Relaxed surfaces of NiLa2Ag2 (I4/mmm)

Miller indices refer to the conventional cell with roughly a = 3.8 Å, c = 16.9 Å. A slab's termination, or an adsorbate's site, needn't be the most stable one. Unless it was free, the lattice is the bulk crystal's, which may come from another functional.

A (105) slab (6 Ag, 6 La and 3 Ni atoms), relaxed in RPBE with the first 9 atoms held:
15
Lattice="3.7237 0 0 -1.8619 12.8337 0 0 0 21.0843" pbc="T T F"
Ag 0 9.564 6.58
La 0 4.375 6.679
La 1.862 12.474 6.783
Ag 1.862 7.222 6.854
Ni 1.862 2.148 7.131
Ag 0 6.877 9.133
La 0 1.851 9.246
La 1.862 9.638 9.338
Ni 0 12.162 9.292
Ag 1.862 4.625 9.386
Ni 0 9.368 11.453
Ag 0 4.282 11.682
La 1.862 11.851 11.812
La 1.862 7.108 11.888
Ag 1.862 1.941 11.998

A (105) slab with H added as an adsorbate (12 Ag, 1 H, 12 La and 6 Ni atoms), relaxed in RPBE with the first 18 atoms held:
31
Lattice="7.4475 0 0 -1.8619 12.8337 0 0 0 21.0843" pbc="T T F"
Ag 0 9.564 6.58
Ag 3.724 9.564 6.58
La 0 4.375 6.679
La 3.724 4.375 6.679
La 1.862 12.474 6.783
La 5.586 12.474 6.783
Ag 1.862 7.222 6.854
Ag 5.586 7.222 6.854
Ni 1.862 2.148 7.131
Ni 5.586 2.148 7.131
Ag 0 6.877 9.133
Ag 3.724 6.877 9.133
La 0 1.851 9.246
La 3.724 1.851 9.246
La 1.862 9.638 9.338
La 5.586 9.638 9.338
Ni 0 12.162 9.292
Ni 3.724 12.162 9.292
Ag 1.877 4.603 9.386
Ag 5.565 4.604 9.385
Ni 3.724 9.343 11.426
Ni 0.004 9.639 11.455
Ag -0.007 4.259 11.645
Ag 3.724 4.21 11.698
La 1.898 7.059 11.884
La 5.548 7.072 11.884
La 1.872 11.873 11.854
La 5.582 11.853 11.866
Ag 1.847 1.913 11.972
Ag 5.599 1.918 11.979
H 3.73 5.866 12.888

A (105) slab with H added as an adsorbate (12 Ag, 1 H, 12 La and 6 Ni atoms), relaxed in RPBE with the first 18 atoms held:
31
Lattice="7.4475 0 0 -1.8619 12.8337 0 0 0 21.0843" pbc="T T F"
Ag 0 9.564 6.58
Ag 3.724 9.564 6.58
La 0 4.375 6.679
La 3.724 4.375 6.679
La 1.862 12.474 6.783
La 5.586 12.474 6.783
Ag 1.862 7.222 6.854
Ag 5.586 7.222 6.854
Ni 1.862 2.148 7.131
Ni 5.586 2.148 7.131
Ag 0 6.877 9.133
Ag 3.724 6.877 9.133
La 0 1.851 9.246
La 3.724 1.851 9.246
La 1.862 9.638 9.338
La 5.586 9.638 9.338
Ni 0 12.162 9.292
Ni 3.724 12.162 9.292
Ag 1.862 4.629 9.373
Ag 5.58 4.627 9.385
Ni -0.013 9.695 11.387
Ni 3.739 9.442 11.452
Ag 0.009 4.201 11.633
Ag 3.708 4.369 11.669
La 1.893 11.906 11.843
La 5.572 11.951 11.833
Ag 1.945 1.982 12.001
Ag 5.506 2.005 11.997
La 1.773 7.127 11.969
La 5.668 7.119 11.977
H 0 7.033 13.443

A (105) slab (12 Ag, 12 La and 6 Ni atoms), relaxed in RPBE with the first 18 atoms held:
30
Lattice="7.4475 0 0 -1.8619 12.8337 0 0 0 21.0843" pbc="T T F"
Ag 0 9.564 6.58
Ag 3.724 9.564 6.58
La 0 4.375 6.679
La 3.724 4.375 6.679
La 1.862 12.474 6.783
La 5.586 12.474 6.783
Ag 1.862 7.222 6.854
Ag 5.586 7.222 6.854
Ni 1.862 2.148 7.131
Ni 5.586 2.148 7.131
Ag 0 6.877 9.133
Ag 3.724 6.877 9.133
La 0 1.851 9.246
La 3.724 1.851 9.246
La 1.862 9.638 9.338
La 5.586 9.638 9.338
Ni 0 12.162 9.292
Ni 3.724 12.162 9.292
Ag 1.858 4.623 9.376
Ag 5.583 4.622 9.386
Ni -0.011 9.329 11.44
Ni 3.726 9.373 11.445
Ag 0.007 4.276 11.681
Ag 3.711 4.276 11.679
La 1.876 11.863 11.8
La 5.601 11.866 11.814
La 1.857 7.11 11.88
La 5.577 7.102 11.882
Ag 1.868 1.936 12.001
Ag 5.586 1.946 11.998
